Relaxed surfaces of RbO4Sc15 (P-6m2)

Miller indices refer to the conventional cell with roughly a = 3.2 Å, c = 41.9 Å. A slab's termination, or an adsorbate's site, needn't be the most stable one. Unless it was free, the lattice is the bulk crystal's, which may come from another functional.

A (0001) slab (8 O, 2 Rb and 30 Sc atoms, net moment 1.9 μB), relaxed in PBEsol with the first 30 atoms held:
40
Lattice="3.2277 0 0 0 5.5906 0 0 0 58.2106" pbc="T T F"
O 0 0 12.286
O 1.614 2.795 12.286
Sc 0 1.864 13.655
Sc 1.614 4.659 13.655
Sc 1.614 0.932 16.252
Sc 0 3.727 16.252
Sc 0 1.864 18.85
Sc 1.614 4.659 18.85
Sc 1.614 0.932 21.41
Sc 0 3.727 21.41
Sc 0 1.864 23.975
Sc 1.614 4.659 23.975
Sc 1.614 0.932 26.541
Sc 0 3.727 26.541
Sc 0 1.864 29.105
Sc 1.614 4.659 29.105
Sc 1.614 0.932 31.67
Sc 0 3.727 31.67
Sc 0 1.864 34.236
Sc 1.614 4.659 34.236
Sc 1.614 0.932 36.801
Sc 0 3.727 36.801
Sc 0 1.864 39.361
Sc 1.614 4.659 39.361
Sc 1.614 0.932 41.958
Sc 0 3.727 41.958
Sc 0 1.864 44.556
Sc 1.614 4.659 44.556
O 0 0 45.925
O 1.614 2.795 45.925
Rb 0 0.086 7.978
O 0 1.835 10.119
O 1.614 4.691 10.054
Sc 0 3.709 10.992
Sc 1.614 0.943 11.078
Sc 0 3.738 47.133
Sc 1.614 0.914 47.219
O 1.614 4.63 48.091
O 0 1.896 48.156
Rb 1.614 2.881 50.233

A (10-10) slab (16 O, 4 Rb and 60 Sc atoms, net moment 3.3 μB), relaxed in PBEsol with the first 31 atoms held:
80
Lattice="3.2277 0 0 0 42.3106 0 0 0 28.9448" pbc="T T F"
Sc 1.614 3.147 12.609
Sc 1.614 8.302 12.609
Sc 1.614 13.46 12.609
Sc 1.614 18.591 12.609
Sc 1.614 23.72 12.609
Sc 1.614 28.851 12.609
Sc 1.614 34.008 12.609
Sc 1.614 39.164 12.609
Rb 0 0 13.541
O 0 4.336 13.541
O 0 37.975 13.541
O 1.614 2.092 14.472
Sc 1.614 5.705 14.472
Sc 1.614 10.9 14.472
Sc 1.614 16.025 14.472
Sc 1.614 21.155 14.472
Sc 1.614 26.286 14.472
Sc 1.614 31.411 14.472
Sc 1.614 36.606 14.472
O 1.614 40.218 14.472
Sc 0 3.147 15.404
Sc 0 8.302 15.404
Sc 0 13.46 15.404
Sc 0 18.591 15.404
Sc 0 23.72 15.404
Sc 0 28.851 15.404
Sc 0 34.008 15.404
Sc 0 39.164 15.404
Rb 1.614 0 16.336
O 1.614 4.336 16.336
O 1.614 37.975 16.336
Rb 0 0 7.523
O 1.614 2.103 9.034
O 1.614 40.207 9.034
Sc 0 3.006 9.886
Sc 0 39.305 9.886
Rb 1.614 0 10.699
O 1.614 4.327 10.791
O 1.614 37.984 10.791
O 0 2.077 11.676
Sc 0 5.651 11.732
Sc 0 10.899 11.712
Sc 0 16.025 11.713
Sc 0 21.155 11.713
Sc 0 26.286 11.713
Sc 0 31.412 11.712
Sc 0 36.659 11.732
O 0 40.233 11.676
Sc 0 5.761 17.237
Sc 0 36.55 17.237
O 0 2.147 17.276
Sc 0 10.914 17.316
Sc 0 16.027 17.327
Sc 0 21.155 17.327
Sc 0 26.284 17.327
Sc 0 31.397 17.316
O 0 40.164 17.276
Sc 1.614 3.256 18.054
Sc 1.614 39.054 18.054
Sc 1.614 8.316 18.27
Sc 1.614 13.462 18.326
Sc 1.614 18.589 18.328
Sc 1.614 23.721 18.328
Sc 1.614 28.848 18.326
Sc 1.614 33.995 18.27
O 0 4.366 19.072
O 0 37.945 19.072
Sc 1.614 5.67 19.841
Sc 1.614 36.64 19.841
Sc 1.614 10.886 20.022
Sc 1.614 16.024 20.039
Sc 1.614 21.155 20.036
Sc 1.614 26.286 20.039
Sc 1.614 31.424 20.022
Sc 0 8.266 20.933
Sc 0 34.045 20.933
Sc 0 13.456 21.033
Sc 0 18.592 21.041
Sc 0 23.719 21.041
Sc 0 28.855 21.033

A (10-12) slab (16 O, 4 Rb and 60 Sc atoms, net moment 3.8 μB), relaxed in PBEsol with the first 35 atoms held:
80
Lattice="3.2277 0 0 0 42.6783 0 0 0 29.3182" pbc="T T F"
Rb 0 41.946 12.295
Sc 0 28.358 12.379
Sc 1.614 7.62 12.458
Sc 0 15.399 12.546
Sc 1.614 36.168 12.471
O 0 3.566 12.863
O 1.614 39.75 12.944
Sc 1.614 12.734 13.134
Sc 0 33.471 13.055
Sc 0 20.485 13.218
O 1.614 1.22 13.492
Sc 0 38.582 13.73
Sc 1.614 17.82 13.806
Sc 0 25.571 13.89
Sc 1.614 4.801 13.966
Sc 1.614 22.905 14.478
O 1.614 37.281 14.498
Sc 0 2.143 14.554
Sc 1.614 9.951 14.646
Sc 0 30.652 14.562
Rb 1.614 41.58 15.066
Sc 0 7.254 15.23
Sc 1.614 27.992 15.15
Sc 0 35.802 15.242
Sc 1.614 15.032 15.318
O 1.614 3.2 15.634
O 0 39.384 15.716
Sc 1.614 33.105 15.826
Sc 0 12.367 15.905
Sc 1.614 20.119 15.99
O 0 0.854 16.264
Sc 1.614 38.216 16.501
Sc 0 17.454 16.577
Sc 0 4.435 16.737
Sc 1.614 25.205 16.662
O 1.614 1.735 8.283
Sc 1.614 5.447 8.663
Rb 1.614 41.843 8.767
Sc 0 2.545 9.02
Sc 1.614 10.645 9.115
Sc 0 7.938 9.804
Sc 1.614 15.757 9.838
O 1.614 3.951 10.185
O 0 40.003 10.276
Sc 0 13.08 10.448
Sc 1.614 20.842 10.512
O 0 1.553 10.837
Sc 0 18.173 11.14
Sc 1.614 39.029 11.065
Sc 0 5.161 11.233
Sc 1.614 25.895 11.169
Sc 1.614 2.455 11.799
Sc 0 10.314 11.786
Sc 0 23.247 11.82
Sc 1.614 31.017 11.823
O 0 37.624 11.771
O 0 36.849 17.194
Sc 1.614 1.844 17.27
Sc 0 9.655 17.276
Sc 0 22.521 17.344
Sc 1.614 30.224 17.368
Sc 1.614 7.098 17.94
Sc 1.614 35.306 17.946
O 0 2.907 17.972
Sc 0 14.679 17.982
Sc 0 27.575 18.031
O 1.614 38.853 18.528
Sc 1.614 12.011 18.618
Sc 0 19.745 18.667
Sc 0 32.637 18.654
Rb 0 41.059 18.766
Sc 0 37.603 19.105
Sc 1.614 17.084 19.29
Sc 0 24.815 19.363
Sc 1.614 22.142 20.028
O 1.614 36.399 19.973
Sc 0 29.871 20.055
Sc 0 35.023 20.553
Sc 1.614 27.2 20.718
Sc 1.614 32.319 21.308

A (10-13) slab (16 O, 4 Rb and 60 Sc atoms, net moment 5.8 μB), relaxed in PBEsol with the first 43 atoms held:
80
Lattice="3.2277 0 0 1.6139 43.1336 0 0 0 30.2422" pbc="T T F"
Sc 1.614 33.541 12.327
Sc 3.228 9.967 12.404
O 3.228 39.813 12.62
Sc 1.614 25.603 12.654
Sc 1.614 7.238 12.813
O 3.228 3.166 12.956
Sc 3.228 22.905 13.069
Sc 1.614 38.598 13.329
O 1.614 0.784 13.434
Sc 3.228 14.995 13.401
Sc 1.614 30.63 13.65
Sc 1.614 12.297 13.816
O 3.228 37.25 14.012
Sc 1.614 4.328 14.136
Sc 3.228 27.938 14.066
Sc 3.228 20.027 14.398
Sc 3.228 1.637 14.553
Sc 1.614 35.726 14.66
Sc 1.614 17.33 14.813
Rb 3.228 41.503 14.855
Sc 1.614 9.424 15.146
Sc 3.228 32.997 15.069
Sc 3.228 25.059 15.396
O 1.614 39.27 15.362
Sc 3.228 6.695 15.555
O 1.614 2.623 15.698
Sc 1.614 22.362 15.811
Sc 1.614 14.451 16.143
Sc 3.228 38.054 16.071
O 3.228 0.241 16.176
Sc 3.228 30.087 16.392
Sc 3.228 11.754 16.558
Sc 1.614 27.394 16.808
O 1.614 36.707 16.754
Sc 3.228 3.785 16.878
Sc 1.614 19.484 17.14
Sc 1.614 1.094 17.295
Sc 3.228 35.183 17.402
Sc 3.228 16.787 17.555
Rb 1.614 40.96 17.597
Sc 1.614 32.454 17.811
Sc 3.228 8.88 17.888
O 3.228 38.726 18.104
O 1.614 1.466 8.293
Rb 3.228 41.965 8.342
Sc 1.614 5.272 8.878
Sc 3.228 2.293 9.025
Sc 1.614 10.452 9.732
O 1.614 40.177 9.92
Sc 3.228 7.72 10.195
O 1.614 3.719 10.271
Sc 1.614 15.519 10.724
Sc 3.228 39.183 10.703
O 3.228 1.343 10.825
Sc 3.228 12.806 11.166
O 1.614 37.751 11.344
Sc 3.228 4.871 11.426
Sc 1.614 20.524 11.701
Sc 1.614 2.165 11.832
Rb 1.614 42.125 11.924
Sc 3.228 36.268 12.007
Sc 3.228 17.841 12.18
O 3.228 2.145 18.009
Sc 1.614 24.481 18.176
Sc 1.614 6.285 18.267
Sc 3.228 21.774 18.649
Sc 1.614 37.468 18.652
Sc 3.228 13.932 18.772
Sc 1.614 29.554 19.213
Sc 1.614 11.248 19.258
O 3.228 36.184 19.454
Sc 3.228 26.808 19.634
Sc 3.228 18.928 19.79
Sc 1.614 34.757 19.942
Sc 1.614 16.234 20.24
Sc 3.228 31.918 20.502
Sc 3.228 23.931 20.813
Sc 1.614 21.222 21.303
Sc 3.228 28.885 21.846
Sc 1.614 26.229 22.267

A (10-11) slab (16 O, 4 Rb and 60 Sc atoms, net moment 1.7 μB), relaxed in PBEsol with the first 31 atoms held:
80
Lattice="3.2277 0 0 1.6139 42.4028 0 0 0 27.5773" pbc="T T F"
Sc 1.614 15.56 11.934
Sc 3.228 2.648 12.014
Sc 1.614 20.679 12.272
Sc 3.228 7.793 12.354
O 3.228 37.523 12.451
Sc 1.614 25.798 12.61
Sc 3.228 12.939 12.694
Rb 3.228 41.85 12.737
Sc 1.614 30.912 12.948
O 1.614 3.774 13.022
Sc 3.228 18.059 13.032
Sc 1.614 36.096 13.29
Sc 3.228 23.177 13.371
O 1.614 39.701 13.528
Sc 3.228 28.297 13.709
O 3.228 1.473 13.804
Sc 3.228 5.078 14.042
Sc 3.228 33.443 14.049
Sc 3.228 10.262 14.385
Sc 3.228 38.587 14.389
Sc 3.228 15.376 14.723
Sc 1.614 2.464 14.804
Sc 1.614 7.608 15.143
Sc 3.228 20.495 15.061
O 1.614 37.339 15.24
Sc 3.228 25.614 15.399
Sc 1.614 12.755 15.483
Rb 1.614 41.666 15.526
Sc 3.228 30.728 15.737
O 3.228 3.589 15.812
Sc 1.614 17.874 15.822
O 1.614 39.707 8.15
O 3.228 2.318 8.357
Sc 3.228 5.528 8.688
Sc 3.228 10.636 8.81
Sc 3.228 38.942 8.911
Rb 1.614 42.165 9.123
Sc 3.228 15.753 9.204
Sc 1.614 2.894 9.272
Sc 3.228 20.862 9.549
Sc 1.614 8.025 9.687
Sc 3.228 25.982 9.89
O 1.614 37.551 9.881
Sc 1.614 13.132 9.994
Sc 3.228 31.104 10.226
O 3.228 4.121 10.435
Sc 1.614 18.241 10.351
Sc 3.228 36.247 10.638
Sc 1.614 23.356 10.691
O 3.228 39.847 10.754
O 1.614 1.716 11.021
Sc 1.614 28.482 11.025
Sc 1.614 5.331 11.301
Sc 1.614 33.587 11.412
Sc 1.614 10.46 11.515
Sc 1.614 38.819 11.632
Sc 3.228 35.866 16.034
Sc 1.614 22.989 16.256
O 3.228 39.454 16.285
O 1.614 1.316 16.495
Sc 1.614 28.11 16.597
Sc 1.614 4.918 16.813
Sc 1.614 33.253 16.905
Sc 1.614 10.14 17.026
Sc 1.614 38.352 17.042
Sc 1.614 15.198 17.406
Sc 3.228 2.329 17.489
Sc 1.614 20.306 17.76
Sc 3.228 7.632 17.854
O 3.228 37.111 17.918
O 1.614 3.424 18.133
Sc 1.614 25.435 18.12
Sc 3.228 12.576 18.214
Sc 1.614 30.567 18.45
Sc 3.228 17.686 18.551
Sc 1.614 35.803 18.647
Sc 3.228 22.799 18.954
Sc 3.228 27.933 19.296
Sc 3.228 33.12 19.555
Rb 3.228 41.118 20.244
